Relaxed point defects in MgHgTe2 (R3m)

Each is one defect in a periodic cell, named by the atoms that it adds and removes. Nearby atoms may have rearranged, and its site needn't be the most stable one. Unless it was free, the lattice is the bulk crystal's, which may come from another functional.

One interstitial C atom (CHg12Mg12Te24, charge +2), relaxed in r2SCAN+rVV10:
49
Lattice="-9.197 2.6549 -7.4349 -2.2992 -9.2923 -7.4349 -11.4962 1.3275 7.4349" pbc="T T T"
Hg -11.532 -4.505 -11.493
Te -9.184 -5.376 -10.262
Te -13.855 -5.188 -10.188
Mg -18.374 -5.308 -7.499
Mg -9.221 -5.317 -7.456
Mg -11.501 -1.098 -7.527
Mg -4.629 -5.318 -7.39
Mg -13.768 -5.239 -7.376
Mg -6.911 -1.383 -7.418
Te -16.074 -6.66 -6.72
Te -6.925 -6.688 -6.692
Te -13.741 -2.559 -6.688
Te -9.281 -2.634 -6.726
Te -11.507 -6.645 -6.615
Te -18.405 -2.673 -6.649
Te -11.461 1.376 -6.322
Hg -7.302 1.425 -4.058
Hg -16.15 -6.006 -4.022
Hg -15.691 1.103 -3.978
Hg -7.054 -6.792 -3.882
Hg -11.041 -6.378 -3.862
Hg -5.046 -3.068 -3.898
Hg -18.457 -2.679 -3.857
Hg -9.412 -2.712 -3.92
Hg -13.769 -2.234 -3.929
Hg -11.522 1.335 -3.403
Te -2.291 -3.409 -2.923
Te -4.146 -0.231 -2.945
Te -9.272 -8.202 -2.847
Te -7.242 -4.169 -2.777
Te -11.711 -3.938 -2.819
Te -18.102 -0.111 -2.768
Te -9.156 -0.126 -2.761
Te -16.043 -3.661 -2.736
Te -13.751 0.029 -2.381
Mg -4.406 -0.056 -0.117
Mg -0.125 -0.096 -0.146
Mg -11.471 -3.967 -0.025
Mg -6.907 -3.99 -0.008
Mg -9.128 -0.013 0.045
Te -13.783 -5.363 0.668
Te -11.5 -1.295 0.737
Te -6.779 -1.322 0.716
Te -18.413 2.652 0.654
Te -16.081 -1.33 0.829
Mg -13.793 0.004 1.703
Hg -10.854 -1.388 3.448
C -13.795 0.037 3.885
Te -11.963 1.119 4.466

One interstitial C atom (CHg12Mg12Te24, charge +4), relaxed in r2SCAN+rVV10:
49
Lattice="-9.197 2.6549 -7.4349 -2.2992 -9.2923 -7.4349 -11.4962 1.3275 7.4349" pbc="T T T"
Hg -11.541 -4.519 -11.461
Te -9.18 -5.304 -10.226
Te -13.872 -5.17 -10.174
Mg -9.309 -5.37 -7.435
Mg -18.391 -5.273 -7.435
Mg -13.784 -5.225 -7.377
Mg -16.105 -1.324 -7.403
Mg -9.27 2.611 -7.405
Mg -4.668 -5.315 -7.344
Mg -6.938 -1.387 -7.34
Mg -11.492 -1.176 -7.286
Te -6.97 -6.663 -6.691
Te -9.266 -2.697 -6.699
Te -11.58 -6.684 -6.579
Te -16.09 -6.603 -6.648
Te -18.397 -2.654 -6.624
Te -13.773 -2.575 -6.646
Te -11.436 1.369 -6.288
Hg -16.037 -6.046 -3.961
Hg -7.383 1.55 -4.025
Hg -7.006 -6.736 -3.901
Hg -10.99 -6.345 -3.893
Hg -18.427 -2.67 -3.868
Hg -9.347 -2.691 -3.909
Hg -13.772 -2.472 -3.871
Hg -15.92 1.253 -3.861
Hg -5.062 -2.954 -3.833
Hg -11.387 1.396 -3.385
Te -9.218 -8.098 -2.783
Te -11.625 -3.935 -2.782
Te -2.272 -3.383 -2.817
C -2.267 -1.307 -2.801
Te -4.069 -0.279 -2.815
Te -7.2 -4.146 -2.744
Te -16.074 -3.692 -2.688
Te -18.135 -0.127 -2.685
Te -9.119 -0.132 -2.739
Te -13.728 0.035 -2.658
Mg -11.466 -3.995 0.003
Mg -13.808 -0.004 0.142
Mg -9.12 -0.03 0.055
Mg -4.47 -0.058 0.153
Te -13.809 -5.314 0.709
Te -18.4 2.645 0.71
Te -11.467 -1.336 0.786
Te -6.82 -1.337 0.797
Te -16.108 -1.336 0.899
Hg -10.924 -1.52 3.468
Te -11.968 1.063 4.547

One interstitial C atom (CHg12Mg12Te24), relaxed in r2SCAN+rVV10:
49
Lattice="-9.197 2.6549 -7.4349 -2.2992 -9.2923 -7.4349 -11.4962 1.3275 7.4349" pbc="T T T"
Hg -10.992 -4.011 -11.392
Te -13.364 -5.434 -10.316
Te -9.071 -5.241 -9.9
Mg -13.738 -5.29 -7.533
Mg -11.433 -1.418 -7.537
Mg -18.354 -5.13 -7.367
Te -6.693 -6.792 -7.021
Te -13.824 -2.615 -6.757
Te -16.085 -6.596 -6.719
Te -9.126 -2.758 -6.678
Te -11.414 -6.55 -6.593
Te -11.449 1.217 -6.638
Te -18.46 -2.53 -6.443
Mg -8.87 -5.491 -5.865
Hg -6.299 -7.016 -4.038
Hg -16.385 -6.726 -3.864
Hg -4.85 -3.017 -3.867
Hg -13.878 -2.575 -3.925
Hg -9.281 -2.306 -3.909
Hg -12.014 -6.49 -3.842
C -8.174 -5.927 -3.846
Hg -11.541 1.184 -3.777
Hg -6.782 1.648 -3.797
Hg -16.015 1.882 -3.684
Hg -18.403 -2.489 -3.539
Te -16.089 -4.026 -2.978
Te -4.803 -0.263 -2.976
Te -2.39 -4.074 -2.901
Te -11.55 -3.816 -2.928
Te -13.941 0.073 -2.874
Te -9.435 -7.343 -2.753
Te -7.362 -4.139 -2.795
Te -9.106 0.184 -2.787
Te -18.329 0.26 -2.842
Mg -15.985 -3.995 -0.201
Mg -4.536 -0.159 -0.193
Mg -11.45 -3.881 -0.134
Mg -13.828 0.016 -0.068
Mg -18.389 0.043 -0.046
Mg -9.166 0.072 0.016
Mg -6.992 -3.94 0.078
Te -13.69 -5.289 0.709
Te -16.119 -1.38 0.738
Te -11.5 -1.247 0.785
Te -18.332 2.718 0.79
Te -6.873 -1.261 0.865
Hg -11.591 -1.369 3.641
Te -11.762 1.294 4.635
Mg -11.492 1.318 7.424

One interstitial C atom (CHg12Mg12Te24, charge +1, atomic moments summing to 0.6 μB), loosely relaxed in r2SCAN+rVV10:
49
Lattice="-9.197 2.6549 -7.4349 -2.2992 -9.2923 -7.4349 -11.4962 1.3275 7.4349" pbc="T T T"
Hg -11.117 -4.015 -11.282
Te -13.518 -5.385 -10.24
Te -9.107 -5.23 -9.887
Mg -11.466 -1.392 -7.475
Mg -22.981 -5.311 -7.432
Mg -13.786 -5.271 -7.431
Mg -18.342 -5.125 -7.401
Te -6.775 -6.763 -7.072
Te -16.107 -6.602 -6.681
Te -13.842 -2.601 -6.703
Te -11.436 -6.556 -6.611
Te -9.149 -2.717 -6.646
Te -11.444 1.251 -6.606
Te -18.48 -2.552 -6.44
Mg -8.953 -5.43 -5.902
Hg -6.229 -7.02 -4.356
C -8.203 -5.878 -3.886
Hg -4.624 -2.797 -3.936
Hg -13.903 -2.585 -3.868
Hg -16.28 -6.722 -3.836
Hg -11.888 -6.513 -3.827
Hg -9.328 -2.357 -3.84
Hg -16.04 1.634 -3.831
Hg -6.799 1.7 -3.849
Hg -11.502 1.214 -3.749
Hg -18.444 -2.505 -3.55
Te -4.778 -0.159 -2.954
Te -7.255 -4.215 -2.856
Te -16.119 -4.025 -2.944
Te -11.57 -3.846 -2.879
Te -13.895 0.07 -2.85
Te -9.268 -7.464 -2.835
Te -2.367 -4.046 -2.843
Te -18.35 0.236 -2.824
Te -9.073 0.172 -2.798
Mg -15.954 -4.003 -0.178
Mg -4.529 -0.199 -0.181
Mg -11.482 -3.907 -0.083
Mg -7.019 -4.007 0.034
Mg -13.835 0.029 -0.05
Mg -18.411 0.064 -0.024
Mg -9.203 0.069 0.001
Te -16.139 -1.378 0.7
Te -13.718 -5.306 0.795
Te -11.521 -1.259 0.788
Te -6.898 -1.299 0.769
Te -18.32 2.733 0.771
Hg -11.583 -1.347 3.625
Te -11.674 1.303 4.647

One interstitial C atom (CHg12Mg12Te24, charge +3, atomic moments summing to 0.5 μB), loosely relaxed in r2SCAN+rVV10:
49
Lattice="-9.197 2.6549 -7.4349 -2.2992 -9.2923 -7.4349 -11.4962 1.3275 7.4349" pbc="T T T"
Hg -11.538 -4.492 -11.454
Te -9.179 -5.302 -10.221
Te -13.862 -5.176 -10.169
Mg -9.281 -5.354 -7.424
Mg -18.388 -5.281 -7.438
Mg -4.671 -5.319 -7.357
Mg -13.784 -5.218 -7.374
Mg -6.944 -1.387 -7.353
Mg -16.099 -1.324 -7.404
Mg -11.496 -1.169 -7.356
Te -6.965 -6.676 -6.668
Te -16.086 -6.598 -6.667
Te -9.273 -2.686 -6.672
Te -11.563 -6.674 -6.594
Te -18.398 -2.656 -6.627
Te -13.769 -2.573 -6.623
Te -11.427 1.374 -6.31
Hg -16.063 -6.129 -3.953
Hg -7.36 1.54 -4.017
Hg -7.006 -6.717 -3.879
Hg -11.007 -6.355 -3.896
Hg -18.419 -2.665 -3.863
Hg -9.327 -2.699 -3.885
Hg -4.987 -2.912 -3.822
Hg -13.802 -2.477 -3.849
Hg -15.938 1.228 -3.846
Hg -11.4 1.391 -3.433
Te -9.226 -8.1 -2.785
Te -11.627 -3.94 -2.783
Te -2.263 -3.407 -2.762
C -2.259 -1.3 -2.822
Te -4.091 -0.261 -2.765
Te -7.154 -4.121 -2.745
Te -16.087 -3.745 -2.705
Te -18.187 -0.11 -2.701
Te -9.122 -0.118 -2.733
Te -13.731 0.033 -2.643
Mg -11.471 -3.991 0.001
Mg -0.066 -0.041 -0.031
Mg -4.464 -0.065 0.076
Mg -9.115 -0.033 0.06
Mg -13.818 -0.009 0.159
Te -13.806 -5.311 0.72
Te -18.397 2.645 0.722
Te -11.463 -1.336 0.768
Te -6.814 -1.338 0.812
Te -16.126 -1.345 0.876
Hg -11.008 -1.499 3.479
Te -11.935 1.085 4.584
